Relaxed structures from a DFT study of Y in place of Hf paired with a vacancy of O at the 180° domain wall on (100) in polar orthorhombic (Pca21) HfO2

They can include metastable forms and reference structures, such as a clean host or a free molecule. Learned potentials proposed many of the starting structures, and made any amorphous part.

The defect with the wall at one place (Hf63O127Y, charge +1), relaxed in r2SCAN+rVV10:
191
Lattice="5.0433 5.0175 0 -5.0433 5.0175 0 0.0001 -0.3324 41.897" pbc="T T T"
O -1.35 3.929 0.105
O 3.693 3.929 0.105
O -3.899 6.128 0.459
O 1.145 6.128 0.458
Hf -0.252 2.476 1.143
Hf -0.252 7.493 1.143
Hf -2.731 4.806 1.47
Hf 2.313 4.806 1.47
O -1.06 5.881 2.086
O 3.983 5.881 2.086
O 1.05 3.437 2.474
O 1.049 8.455 2.474
O -1.477 3.466 2.717
O -1.477 8.483 2.717
O -3.5 5.829 3.179
O 1.543 5.829 3.179
Hf -0.212 4.813 3.761
Hf 4.832 4.813 3.761
Hf 2.334 2.45 4.093
Hf 2.334 7.467 4.093
O -0.909 1.473 4.652
O -0.909 6.491 4.652
O 1.087 3.83 5.114
O 1.087 8.847 5.114
O -1.434 3.831 5.328
O 3.609 3.831 5.328
O -3.402 6.487 5.838
O 1.641 6.487 5.838
Hf -0.16 2.477 6.381
Hf -0.16 7.494 6.381
Hf -2.667 4.812 6.716
Hf 2.376 4.811 6.716
O -0.845 5.793 7.251
O 4.198 5.793 7.251
O 1.131 3.441 7.755
O 1.131 8.458 7.755
O -1.39 3.441 7.946
O -1.39 8.459 7.946
O -3.345 5.796 8.475
O 1.698 5.796 8.475
Hf -0.117 4.803 8.997
Hf -0.117 9.821 8.996
Hf 2.415 2.466 9.336
Hf 2.415 7.484 9.337
O -0.797 1.488 9.868
O -0.797 6.506 9.868
O -3.875 3.839 10.384
O 1.168 3.839 10.384
O -1.351 3.837 10.566
O 3.692 3.838 10.565
O -3.301 6.503 11.102
O 1.743 6.503 11.103
Hf -0.077 2.474 11.614
Hf -0.078 7.492 11.613
Hf -2.59 4.809 11.955
Hf 2.453 4.809 11.953
O -0.758 0.771 12.491
O -0.755 5.786 12.487
O 1.206 3.438 13.008
O 1.206 8.453 13.01
O -1.313 3.438 13.189
O -1.313 8.454 13.184
O -3.261 5.789 13.726
O 1.782 5.788 13.729
Hf -0.039 4.803 14.23
Hf -0.04 9.819 14.23
Hf -2.552 2.465 14.573
Hf 2.489 2.469 14.569
O -0.717 1.486 15.115
O -0.72 6.509 15.107
O -3.8 3.836 15.633
O 1.242 3.837 15.629
O -1.276 3.831 15.813
O 3.764 3.847 15.805
O -3.227 6.499 16.345
O 1.823 6.506 16.358
Hf 0.002 2.474 16.846
Hf -0.005 7.486 16.847
Hf -2.515 4.802 17.186
Hf 2.526 4.811 17.192
O -0.668 5.765 17.71
O -0.696 0.783 17.751
O 1.28 3.45 18.238
O 1.28 8.453 18.261
O -1.238 8.437 18.402
O -1.246 3.43 18.461
O -3.206 5.802 18.948
O 1.867 5.801 19.025
Hf 0.045 9.819 19.442
Hf 0.031 4.804 19.471
Hf 2.554 2.458 19.78
Hf -2.452 2.477 19.854
O -0.731 6.439 20.325
O -0.6 1.5 20.413
O 1.306 3.823 20.867
O -3.676 3.887 20.869
O 3.82 3.893 20.942
O -1.177 3.85 21.112
O 2.01 6.501 21.749
O -3.118 6.57 21.657
Hf 0.075 2.496 22.133
Y 0.04 7.476 22.137
Hf 2.69 4.748 22.315
Hf -2.471 4.809 22.439
O -0.695 0.794 23.083
O -0.748 5.797 23.255
O 1.313 3.763 23.541
O -3.694 3.536 23.616
O -1.191 3.377 23.681
O -1.243 8.536 23.804
O -3.286 5.915 24.159
Hf 0.069 -0.101 24.859
Hf -0.084 4.806 24.864
Hf 2.552 2.5 25.016
Hf -2.507 2.551 25.04
O 1.579 5.854 25.601
O -0.923 1.471 25.658
O -0.978 6.414 25.938
O 1.122 3.486 26.15
O 1.151 8.48 26.236
O -1.373 3.855 26.273
O 3.683 3.929 26.357
O 1.18 0.989 26.622
Hf 2.277 4.882 27.416
Hf -0.09 2.346 27.486
Hf -2.623 4.809 27.554
Hf -0.257 7.608 27.606
O 3.128 6.563 28.064
O -1.852 6.506 28.305
O 1.156 3.757 28.679
O -3.905 3.805 28.777
O -1.326 3.764 28.93
O 3.671 3.839 28.901
O 0.742 6.292 28.98
O 0.629 1.391 29.267
Hf -2.591 2.444 29.931
Hf 2.409 2.454 29.974
Hf -0.065 4.783 30.246
Hf 4.979 4.793 30.306
O 3.159 5.775 30.741
O -1.859 5.783 30.784
O 1.167 3.439 31.308
O 1.191 8.414 31.303
O -1.324 3.425 31.492
O -1.338 8.453 31.504
O 0.682 5.838 31.893
O 0.683 0.789 31.965
Hf -2.552 4.788 32.563
Hf 2.467 4.806 32.559
Hf -0.041 2.463 32.905
Hf -0.039 7.479 32.903
O -1.836 6.473 33.398
O 3.201 6.482 33.383
O -3.815 3.832 33.918
O 1.227 3.838 33.911
O -1.288 3.816 34.116
O 3.752 3.819 34.114
O 0.696 1.469 34.601
O 0.706 6.469 34.579
Hf -2.532 2.456 35.187
Hf 2.513 2.456 35.185
Hf 0 -0.224 35.517
Hf 0 4.792 35.522
O -1.795 5.798 36.025
O 3.245 5.796 36.021
O 1.27 3.431 36.535
O 1.269 8.446 36.534
O -1.25 3.441 36.751
O -1.249 8.459 36.751
O 0.755 0.781 37.2
O 0.756 5.803 37.195
Hf -2.496 4.815 37.811
Hf 2.549 4.815 37.81
Hf 0.048 2.447 38.14
Hf 0.048 7.466 38.141
O -1.706 1.441 38.675
O -1.706 6.459 38.676
O -3.732 3.803 39.149
O 1.311 3.803 39.148
O -1.214 3.827 39.392
O 3.829 3.828 39.392
O 0.905 1.377 39.762
O 0.905 6.394 39.761
Hf -2.479 2.465 40.43
Hf 2.564 2.465 40.431
Hf 0.089 -0.223 40.758
Hf 0.089 4.795 40.758
O -1.299 1.146 41.391
O -1.299 6.164 41.391
O 1.186 3.338 41.761
O 1.186 8.355 41.761
